Relaxed crystal structures

La2BeO4 (Pnma), relaxed in HSE06:
{"group": "Pnma", "cell": {"a": 11.023, "b": 3.837, "c": 10.096}, "sites": [["Be", "4c", 0.201, 0.25, 0.8719], ["La", "4c", 0.121, 0.25, 0.5879], ["La", "4c", 0.0824, 0.25, 0.1715], ["O", "4c", 0.0594, 0.25, 0.8489], ["O", "4c", 0.2863, 0.25, 0.7481], ["O", "4c", 0.2486, 0.25, 0.0148], ["O", "4c", 0.007, 0.25, 0.3842]]}

RaSc2O4 (P21), relaxed in HSE06:
{"group": "P2_1", "cell": {"a": 9.245, "b": 9.902, "c": 5.82, "beta": 92.99}, "sites": [["Ra", "2a", 0.4853, 0, 0.2549], ["Ra", "2a", 0.0232, 0.9924, 0.212], ["Sc", "2a", 0.1933, 0.8332, 0.7176], ["Sc", "2a", 0.7951, 0.8387, 0.7276], ["Sc", "2a", 0.7112, 0.6704, 0.2219], ["Sc", "2a", 0.6832, 0.1715, 0.7953], ["O", "2a", 0.268, 0.1704, 0.4357], ["O", "2a", 0.7257, 0.3234, 0.5889], ["O", "2a", 0.6716, 0.9948, 0.6414], ["O", "2a", 0.2592, 0.9889, 0.91], ["O", "2a", 0.1748, 0.3052, 0.9373], ["O", "2a", 0.2006, 0.6677, 0.9088], ["O", "2a", 0.4874, 0.2168, 0.885], ["O", "2a", 0.9916, 0.8819, 0.6383]]}

Ac2BeO4 (P21/c), relaxed in HSE06:
{"group": "P2_1/n", "cell": {"a": 5.603, "b": 7.054, "c": 9.671, "beta": 91.24}, "sites": [["Ac", "4e", 0.2538, 0.3602, 0.5891], ["Ac", "4e", 0.2626, 1.0005, 0.32], ["Be", "4e", 0.2445, 0.7778, 0.5837], ["O", "4e", 0.2664, 0.0082, 0.5818], ["O", "4e", 0.0221, 0.7122, 0.6765], ["O", "4e", 0.498, 0.6772, 0.6366], ["O", "4e", 0.1968, 0.6761, 0.4251]]}

La2BeO4 (Pnma), relaxed in HSE06:
{"group": "Pbnm", "cell": {"a": 4.967, "b": 11.722, "c": 7.174}, "sites": [["La", "4a", 0, 0, 0], ["La", "4c", 0.9863, 0.2775, 0.25], ["Be", "4c", 0.4271, 0.0986, 0.25], ["O", "4c", 0.7517, 0.092, 0.25], ["O", "4c", 0.2077, 0.4581, 0.25], ["O", "8d", 0.2871, 0.1633, 0.0621]]}

MgSc2O4 (R3m), relaxed in HSE06:
{"group": "R3m", "cell": {"a": 6.202, "c": 14.906}, "sites": [["Mg", "3a", 0, 0, 0.125], ["Mg", "3a", 0, 0, 0.501], ["Sc", "3a", 0, 0, 0.8803], ["Sc", "9b", 0.4976, 0.5024, 0.0032], ["O", "3a", 0, 0, 0.2603], ["O", "3a", 0, 0, 0.745], ["O", "9b", 0.1775, 0.8225, 0.0808], ["O", "9b", 0.8226, 0.1774, 0.9216]]}

SrY2O4 (R3m), relaxed in HSEsol:
{"group": "R3m", "cell": {"a": 6.81, "c": 16.912}, "sites": [["Sr", "3a", 0, 0, 0.125], ["Sr", "3a", 0, 0, 0.5033], ["Y", "3a", 0, 0, 0.8826], ["Y", "9b", 0.4972, 0.5028, 0.004], ["O", "3a", 0, 0, 0.2689], ["O", "3a", 0, 0, 0.7472], ["O", "9b", 0.1843, 0.8157, 0.0732], ["O", "9b", 0.8294, 0.1706, 0.929]]}

BaLa2O4 (R3m), relaxed in HSE06:
{"group": "R3m", "cell": {"a": 14.77, "c": 18.151}, "sites": [["Ba", "3a", 0, 0, 0.119], ["Ba", "3a", 0, 0, 0.8748], ["Ba", "9b", 0.8345, 0.1655, 0.5394], ["Ba", "9b", 0.9174, 0.0826, 0.3324], ["La", "9b", 0.1683, 0.8317, 0.4627], ["La", "3a", 0, 0, 0.5028], ["La", "9b", 0.8326, 0.1674, 0.1677], ["La", "9b", 0.0825, 0.9175, 0.6665], ["La", "18c", 0.6683, 0.5851, 0.3329], ["O", "3a", 0, 0, 0.2528], ["O", "9b", 0.9001, 0.0999, 0.0751], ["O", "9b", 0.166, 0.834, 0.5924], ["O", "9b", 0.0833, 0.9167, 0.4311], ["O", "18c", 0.3409, 0.9166, 0.4128], ["O", "3a", 0, 0, 0.7312], ["O", "9b", 0.7608, 0.2392, 0.2571], ["O", "9b", 0.8243, 0.1757, 0.4], ["O", "9b", 0.9305, 0.0695, 0.5924], ["O", "18c", 0.9759, 0.7265, 0.2486]]}

BaLa2O4 (P1), relaxed in HSEsol:
{"group": "P1", "cell": {"a": 10.396, "b": 10.364, "c": 10.368, "alpha": 90.08, "beta": 90, "gamma": 89.93}, "sites": [["Ba", "1a", 0.12, 0.12, 0.125], ["Ba", "1a", 0.624, 0.1259, 0.63], ["Ba", "1a", 0.1249, 0.6259, 0.6299], ["Ba", "1a", 0.8745, 0.8759, 0.8741], ["Ba", "1a", 0.374, 0.8773, 0.3743], ["Ba", "1a", 0.3742, 0.3757, 0.8636], ["Ba", "1a", 0.4976, 0.2532, 0.2481], ["Ba", "1a", 0.2522, 0.4993, 0.2481], ["La", "1a", 0.63, 0.633, 0.1238], ["La", "1a", 0.8755, 0.3752, 0.3751], ["La", "1a", 0.5004, 0.5, 0.4984], ["La", "1a", -0.0022, 0.0004, 0.4989], ["La", "1a", -0.0006, 0.5004, 0.0009], ["La", "1a", 0.5008, 0.0015, -0.0005], ["La", "1a", -0.0004, 0.7496, 0.2503], ["La", "1a", -0.0027, 0.2514, 0.751], ["La", "1a", 0.5004, 0.7497, 0.7486], ["La", "1a", 0.7491, 0.0021, 0.2501], ["La", "1a", 0.7498, 0.5011, 0.7496], ["La", "1a", 0.2489, 0.0003, 0.7501], ["La", "1a", 0.2489, 0.2517, 0.5001], ["La", "1a", 0.7489, 0.7491, 0.4972], ["La", "1a", 0.7482, 0.2537, 0.0021], ["La", "1a", 0.2499, 0.7493, 0.001], ["O", "1a", 0.252, 0.2514, 0.2762], ["O", "1a", 0.2701, 0.9812, 0.9808], ["O", "1a", 0.9792, 0.2704, 0.9795], ["O", "1a", 0.9779, 0.9768, 0.2689], ["O", "1a", 0.7584, 0.7627, 0.2558], ["O", "1a", 0.7544, 0.4969, 0.9892], ["O", "1a", 0.4947, 0.7551, 0.9905], ["O", "1a", 0.5122, 0.5152, 0.26], ["O", "1a", 0.767, 0.271, 0.7727], ["O", "1a", 0.7652, 0.978, 0.482], ["O", "1a", 0.4767, 0.2717, 0.5004], ["O", "1a", 0.4819, 0.979, 0.7667], ["O", "1a", 0.27, 0.7687, 0.7681], ["O", "1a", 0.2747, 0.4822, 0.4999], ["O", "1a", 0.9795, 0.7696, 0.4826], ["O", "1a", 0.9778, 0.4843, 0.7716], ["O", "1a", 0.734, 0.7325, 0.7268], ["O", "1a", 0.7348, 0.0233, 0.0181], ["O", "1a", 0.0177, 0.7325, 0.0177], ["O", "1a", 0.0142, 0.0189, 0.731], ["O", "1a", 0.7623, 0.2392, 0.2424], ["O", "1a", 0.7463, 0.5056, 0.51], ["O", "1a", 0.0008, 0.2449, 0.5094], ["O", "1a", 0.9887, 0.5106, 0.2415], ["O", "1a", 0.223, 0.7507, 0.2285], ["O", "1a", 0.2267, 0.017, 0.5199], ["O", "1a", 0.5201, 0.7332, 0.5202], ["O", "1a", 0.5241, 0.0036, 0.2272], ["O", "1a", 0.2247, 0.2303, 0.7343], ["O", "1a", 0.2236, 0.5208, -0.0023], ["O", "1a", 0.5219, 0.2279, -0.003], ["O", "1a", 0.5229, 0.5198, 0.7273]]}

BaLa2O4 (P1), relaxed in HSE06:
{"group": "P1", "cell": {"a": 12.82, "b": 12.808, "c": 10.457, "alpha": 65.88, "beta": 65.82, "gamma": 80.38}, "sites": [["Ba", "1a", 0.143, 0.048, 0.024], ["Ba", "1a", 0.4961, -0.0008, 0.0039], ["Ba", "1a", 0.3964, 0.3, 0.904], ["Ba", "1a", 0.2953, 0.099, 0.3042], ["Ba", "1a", 0.9447, 0.6506, 0.8293], ["Ba", "1a", 0.8432, 0.9483, 0.9828], ["Ba", "1a", 0.2429, 0.7501, 0.3774], ["Ba", "1a", 0.6463, 0.5457, 0.7801], ["Ba", "1a", 0.0446, 0.3495, 0.1764], ["Ba", "1a", 0.4435, 0.1479, 0.5788], ["La", "1a", 0.5486, 0.8465, 0.4342], ["La", "1a", 0.3497, 0.4528, 0.2307], ["La", "1a", 0.7511, 0.2511, 0.6256], ["La", "1a", 0.5991, 0.1995, 0.1064], ["La", "1a", -0.0057, -0.0011, 0.5074], ["La", "1a", 0.3985, 0.7965, 0.9031], ["La", "1a", 0.7957, 0.5999, 0.3054], ["La", "1a", 0.1965, 0.4011, 0.7001], ["La", "1a", 0.8963, 0.7983, 0.4034], ["La", "1a", 0.296, 0.5991, 0.7996], ["La", "1a", 0.6943, 0.3961, 0.2084], ["La", "1a", 0.0949, 0.1977, 0.6032], ["La", "1a", 0.7944, 0.0997, 0.305], ["La", "1a", 0.1943, 0.8995, 0.705], ["La", "1a", 0.5963, 0.6998, 0.1011], ["La", "1a", -0.0049, 0.4994, 0.5008], ["La", "1a", 0.6939, 0.8971, 0.7062], ["La", "1a", 0.0967, 0.6949, 0.1045], ["La", "1a", 0.4929, 0.5011, 0.5055], ["La", "1a", 0.8946, 0.3008, 0.9042], ["O", "1a", 0.3032, 0.102, 0.0538], ["O", "1a", 0.2048, 0.8674, 0.9483], ["O", "1a", 0.0844, 0.2272, 0.8247], ["O", "1a", 0.9686, 0.9914, 0.291], ["O", "1a", 0.7077, 0.8991, 0.4527], ["O", "1a", 0.6016, 0.6939, 0.3433], ["O", "1a", 0.5123, 0.0047, 0.2568], ["O", "1a", 0.3855, 0.798, 0.6631], ["O", "1a", 0.1169, 0.7052, 0.861], ["O", "1a", 0.0001, 0.48, 0.7366], ["O", "1a", 0.8857, 0.8192, 0.6259], ["O", "1a", 0.7723, 0.5855, 0.0954], ["O", "1a", 0.5086, 0.5026, 0.2546], ["O", "1a", 0.4134, 0.3037, 0.1573], ["O", "1a", 0.2939, 0.6014, 0.0426], ["O", "1a", 0.1851, 0.3993, 0.4599], ["O", "1a", 0.9026, 0.3056, 0.6561], ["O", "1a", 0.7925, 0.0906, 0.5534], ["O", "1a", 0.6918, 0.409, 0.4465], ["O", "1a", 0.6128, 0.2051, 0.8584], ["O", "1a", 0.691, 0.8757, 0.9412], ["O", "1a", 0.7908, 0.1226, 0.0686], ["O", "1a", 0.9052, 0.7741, 0.1777], ["O", "1a", 0.0147, 0.0069, 0.7264], ["O", "1a", 0.0718, 0.6896, 0.3517], ["O", "1a", 0.1735, 0.909, 0.4839], ["O", "1a", 0.3036, 0.58, 0.5744], ["O", "1a", 0.4153, 0.7881, 0.124], ["O", "1a", 0.4789, 0.5143, 0.7275], ["O", "1a", 0.5912, 0.7176, 0.8635], ["O", "1a", 0.7039, 0.3774, 0.9862], ["O", "1a", 0.818, 0.605, 0.5212], ["O", "1a", 0.8719, 0.2907, 0.1524], ["O", "1a", 0.9834, 0.5193, 0.2661], ["O", "1a", 0.084, 0.1808, 0.3919], ["O", "1a", 0.2055, 0.4199, 0.9107], ["O", "1a", 0.2625, 0.0907, 0.5802], ["O", "1a", 0.3883, 0.3308, 0.641], ["O", "1a", 0.5038, 0.9677, 0.7653], ["O", "1a", 0.6196, 0.2055, 0.322]]}
